Relaxed surfaces of Ti4O (Cmce)

Miller indices refer to the conventional cell with roughly a = 5.8 Å, b = 10.2 Å, c = 4.7 Å. A slab's termination, or an adsorbate's site, needn't be the most stable one. Unless it was free, the lattice is the bulk crystal's, which may come from another functional.

A (221) slab (20 O and 80 Ti atoms), relaxed in PBEsol:
100
Lattice="5.8841 0 0 -0.0573 21.3174 0 0 0 25.8635" pbc="T T F"
O 1.317 20.561 7.554
Ti 1.481 1.014 8.25
O 2.891 2.472 8.265
O 5.797 13.063 8.296
Ti 2.872 6.357 8.398
Ti 5.795 6.388 8.374
Ti 1.411 11.627 8.449
Ti 5.736 16.932 8.379
Ti 2.83 16.972 8.367
Ti 4.361 1.011 8.486
Ti 4.335 11.64 8.462
Ti 5.792 19.809 8.59
Ti 2.795 19.876 8.608
Ti 4.292 3.893 8.746
Ti 5.804 9.251 8.731
Ti 1.469 3.925 8.785
Ti 2.881 9.201 8.788
Ti 1.298 14.493 8.775
Ti 4.384 14.526 8.808
O 4.342 5.715 9.608
O 1.354 16.343 9.593
Ti 4.287 18.129 10.446
Ti 1.375 18.217 10.434
Ti 2.962 2.212 10.459
Ti 5.841 2.197 10.463
Ti 1.388 7.512 10.476
Ti 4.37 7.537 10.547
Ti -0.024 12.833 10.496
Ti 2.87 12.848 10.512
O 2.857 19.623 10.647
O 5.813 8.977 10.746
Ti 1.399 21.091 10.847
Ti 2.889 5.078 10.921
Ti 5.79 5.105 10.907
Ti 4.325 10.398 10.926
Ti 5.803 15.725 10.929
Ti 2.813 15.769 10.905
Ti 4.319 21.045 10.894
Ti 1.381 10.402 10.952
O 4.369 1.573 11.811
O 1.389 12.231 11.866
Ti 1.423 3.406 12.704
Ti 4.399 3.393 12.723
Ti 1.414 14.068 12.723
Ti 4.327 14.051 12.74
Ti 2.873 19.376 12.684
Ti 5.812 19.39 12.705
Ti 2.892 8.745 12.778
Ti 5.83 8.731 12.763
O 5.827 4.841 12.932
O 2.856 15.499 12.932
Ti 2.878 0.936 13.086
Ti 5.824 0.951 13.101
Ti 1.37 6.288 13.14
Ti 1.385 16.948 13.123
Ti 4.299 16.93 13.14
Ti 4.346 6.275 13.16
Ti 2.839 11.622 13.18
Ti 5.785 11.609 13.159
O 4.323 18.768 13.997
O 1.401 8.109 14.052
Ti 2.88 4.603 14.942
Ti 5.794 15.274 14.935
Ti 1.387 20.601 14.938
Ti 4.331 20.597 14.912
Ti 5.864 4.577 14.956
Ti 4.314 9.908 15.017
Ti 1.394 9.953 14.97
Ti 2.899 15.23 14.959
O 5.841 0.705 15.118
O 2.856 11.376 15.216
Ti 1.399 2.145 15.317
Ti 4.381 2.17 15.388
Ti 2.808 7.47 15.404
Ti 5.813 7.485 15.401
Ti 4.337 12.782 15.43
Ti 1.425 12.87 15.417
Ti 2.843 18.15 15.351
Ti 5.736 18.165 15.367
O 1.428 3.967 16.256
O 4.358 14.656 16.27
Ti 5.849 0.431 17.132
Ti 2.888 0.481 17.076
Ti 1.478 5.788 17.118
Ti 4.301 5.757 17.078
Ti 1.329 16.473 17.056
Ti 4.414 16.505 17.089
Ti 2.917 11.123 17.256
Ti 5.805 11.19 17.273
Ti 1.409 8.67 17.377
Ti 1.377 19.359 17.401
Ti 4.301 19.372 17.415
Ti 2.897 3.325 17.466
Ti 5.859 3.293 17.489
Ti 2.882 14.027 17.496
Ti -0.024 14.067 17.485
O 2.879 7.21 17.599
Ti 4.288 8.667 17.613
O 5.8 17.936 17.567
O 4.396 10.438 18.31

A (221) slab (10 O and 40 Ti atoms), relaxed in PBEsol with the first 20 atoms held:
50
Lattice="5.8841 0 0 -2.9707 10.6587 0 0 0 24.9495" pbc="T T F"
Ti -0.025 2.192 10.508
Ti 2.936 2.189 10.497
Ti -1.491 7.518 10.497
Ti 1.431 7.525 10.506
O -0.057 8.96 10.699
Ti -0.08 5.073 10.901
Ti 2.882 5.069 10.89
Ti -1.546 10.395 10.893
Ti 1.377 10.402 10.901
O 4.37 1.571 11.815
Ti 1.431 3.406 12.738
Ti 4.393 3.399 12.729
Ti -0.034 8.728 12.729
Ti 2.888 8.732 12.74
O -0.057 4.841 12.932
Ti 2.882 0.95 13.123
Ti -0.08 0.953 13.134
Ti -1.546 6.275 13.125
Ti 1.377 6.283 13.134
O 1.399 8.11 14.048
O -1.582 9.871 7.579
Ti 1.501 0.975 8.294
O 2.906 2.431 8.287
Ti -0.007 6.326 8.403
Ti 2.881 6.3 8.376
Ti 4.389 0.994 8.507
Ti 2.894 9.132 8.626
Ti -0.107 9.193 8.647
Ti 4.3 3.849 8.766
Ti 1.481 3.88 8.767
O -1.519 5.686 9.594
Ti -0.024 4.598 14.963
Ti 2.885 4.623 14.97
Ti 1.412 9.94 14.964
Ti -1.533 9.952 14.973
O -0.051 0.714 15.151
Ti 1.386 2.16 15.351
Ti 4.369 2.181 15.407
Ti -0.091 7.479 15.378
Ti 2.807 7.487 15.4
O 1.419 3.994 16.275
Ti 2.878 0.494 17.108
Ti -1.596 5.801 17.098
Ti 1.479 5.826 17.13
Ti -0.051 0.447 17.167
Ti -1.557 8.694 17.418
Ti -0.039 3.321 17.501
Ti 2.885 3.35 17.492
Ti 1.37 8.706 17.451
O 2.867 7.263 17.601

A (041) slab (20 O and 80 Ti atoms), relaxed in PBEsol:
100
Lattice="5.8554 0 0 0 21.3412 0 0 0 25.9057" pbc="T T F"
O 0 0.105 7.573
O 2.928 19.251 8.216
Ti 0 1.854 8.312
O 0 8.645 8.296
Ti 1.465 7.238 8.437
Ti 4.39 7.238 8.437
Ti 0 12.469 8.448
Ti 2.928 12.536 8.442
Ti 1.464 17.842 8.385
Ti 4.391 17.842 8.385
Ti 2.928 1.858 8.481
Ti 1.457 20.657 8.558
Ti 4.398 20.657 8.558
Ti 2.928 4.732 8.702
Ti 0 4.798 8.708
Ti 0 15.358 8.727
Ti 2.928 15.432 8.723
Ti 1.422 10.07 8.851
Ti 4.434 10.07 8.851
O 2.928 6.557 9.618
O 0 17.213 9.602
Ti 1.476 3.071 10.537
Ti 4.379 3.071 10.537
Ti 0 8.351 10.52
Ti 2.928 19.031 10.458
Ti 0 19.105 10.458
Ti 2.928 8.397 10.583
Ti 1.458 13.749 10.554
Ti 4.397 13.749 10.554
O 0 4.491 10.723
O 2.928 15.167 10.749
Ti 0 0.612 10.867
Ti 2.928 0.572 10.86
Ti 1.479 5.897 10.896
Ti 4.377 5.897 10.896
Ti 0 11.272 10.938
Ti 2.928 11.329 10.916
Ti 1.455 16.589 10.886
Ti 4.401 16.589 10.886
O 2.928 2.433 11.843
O 0 13.13 11.879
Ti 0 4.268 12.771
Ti 2.928 4.269 12.797
Ti 1.466 9.66 12.806
Ti 4.389 9.66 12.806
Ti 2.928 14.947 12.788
Ti 0 14.966 12.803
Ti 1.46 20.29 12.762
Ti 4.395 20.29 12.762
O 0 0.368 12.922
O 2.928 11.071 12.984
Ti 1.461 1.779 13.099
Ti 4.394 1.779 13.099
Ti 0 7.17 13.108
Ti 2.928 7.171 13.135
Ti 1.468 12.49 13.144
Ti 4.388 12.49 13.144
Ti 0 17.833 13.118
Ti 2.928 17.814 13.102
O 2.928 19.65 14.027
O 0 9.006 14.063
Ti 0 0.11 14.99
Ti 2.928 0.167 14.968
Ti 1.449 5.542 15.01
Ti 4.406 5.542 15.01
Ti 2.928 10.827 15.039
Ti 0 10.867 15.046
Ti 1.473 16.191 15.019
Ti 4.382 16.191 15.019
O 2.928 6.948 15.183
O 0 17.613 15.157
Ti 0 3.042 15.322
Ti 2.928 3.087 15.386
Ti 1.452 8.368 15.369
Ti 4.404 8.368 15.369
Ti 0 13.749 15.447
Ti 2.928 13.675 15.448
Ti 1.47 19.031 15.352
Ti 4.386 19.031 15.352
O 0 4.882 16.288
O 2.928 15.567 16.304
Ti 1.506 1.369 17.055
Ti 4.349 1.369 17.055
Ti 2.928 6.641 17.198
Ti 0 6.707 17.203
Ti 0 17.348 17.183
Ti 2.928 17.422 17.179
Ti 1.47 12.123 17.348
Ti 4.385 12.123 17.348
Ti 0 9.581 17.425
Ti 1.462 4.201 17.468
Ti 4.393 4.201 17.468
Ti 1.463 14.938 17.521
Ti 4.392 14.938 17.521
Ti 0 20.244 17.464
Ti 2.928 20.311 17.458
O 2.928 2.794 17.61
Ti 2.928 9.585 17.594
O 0 13.529 17.69
O 2.928 11.333 18.333

A (131) slab (10 O and 40 Ti atoms), relaxed in PBEsol:
50
Lattice="7.5217 0 0 -0.6394 7.4719 0 0 0 25.9666" pbc="T T F"
Ti 4.255 0.806 7.613
Ti 2.625 3.177 7.604
Ti 0.143 4.592 7.583
Ti 6.193 7.027 7.627
O 4.586 2.748 7.899
O 4.273 6.434 7.882
Ti 5.04 4.626 8.538
Ti 1.672 0.901 8.65
Ti 6.493 2.148 8.566
Ti 2.436 5.759 8.634
Ti 3.877 2.264 9.891
Ti 1.255 3.468 9.938
Ti -0.212 5.978 9.896
Ti 4.676 7.241 9.882
O 2.011 1.651 10.529
O 1.702 5.385 10.514
Ti 0.132 1.054 11.111
Ti 6.196 3.553 11.088
Ti 3.607 4.818 11.095
Ti 2.108 7.296 11.072
Ti 5.037 1.164 12.385
Ti 2.426 2.41 12.389
Ti 0.949 4.928 12.358
Ti 5.871 6.144 12.418
O 6.927 0.593 12.983
O 6.607 4.329 12.983
Ti -0.178 2.513 13.549
Ti 1.295 0.021 13.581
Ti 4.744 3.73 13.608
Ti 3.267 6.248 13.578
Ti 6.2 0.131 14.855
Ti 3.585 1.361 14.894
Ti 2.086 3.84 14.872
Ti 7.019 5.104 14.878
O 3.682 7.006 15.438
O 3.991 3.273 15.452
Ti 4.438 5.189 16.028
Ti 1.017 1.416 16.085
Ti 5.905 2.679 16.07
Ti 1.816 6.393 16.076
Ti 4.66 0.284 17.317
Ti 3.257 2.899 17.333
Ti 0.653 4.031 17.428
Ti 6.722 6.51 17.401
O 1.42 2.224 18.084
O 1.107 5.909 18.067
Ti 7.022 1.63 18.34
Ti 2.077 0.38 18.354
Ti 5.55 4.065 18.384
Ti 3.068 5.481 18.363

A (010) slab (6 O and 24 Ti atoms), relaxed in PBEsol:
30
Lattice="4.6853 0 0 0 5.8554 0 0 0 28.3401" pbc="T T F"
Ti 1.187 0 7.424
Ti 1.155 2.928 7.424
Ti 3.514 1.464 8.287
Ti 3.514 4.392 8.287
O 0.007 0 9.056
O 2.336 2.928 9.056
Ti 1.171 1.464 9.891
Ti 1.171 4.392 9.891
Ti 3.514 0 10.789
Ti 3.514 2.928 10.789
Ti 1.168 0 12.458
Ti 1.174 2.928 12.458
Ti 3.514 1.464 13.355
Ti 3.514 4.392 13.355
O 2.343 0 14.17
O 0 2.928 14.17
Ti 1.171 1.464 14.986
Ti 1.171 4.392 14.986
Ti 3.517 0 15.883
Ti 3.511 2.928 15.883
Ti 1.172 0 17.551
Ti 1.171 2.928 17.551
Ti 3.514 1.464 18.449
Ti 3.514 4.392 18.449
O 4.679 0 19.284
O 2.349 2.928 19.284
Ti 1.171 1.464 20.053
Ti 1.171 4.392 20.053
Ti 3.498 0 20.916
Ti 3.53 2.928 20.916
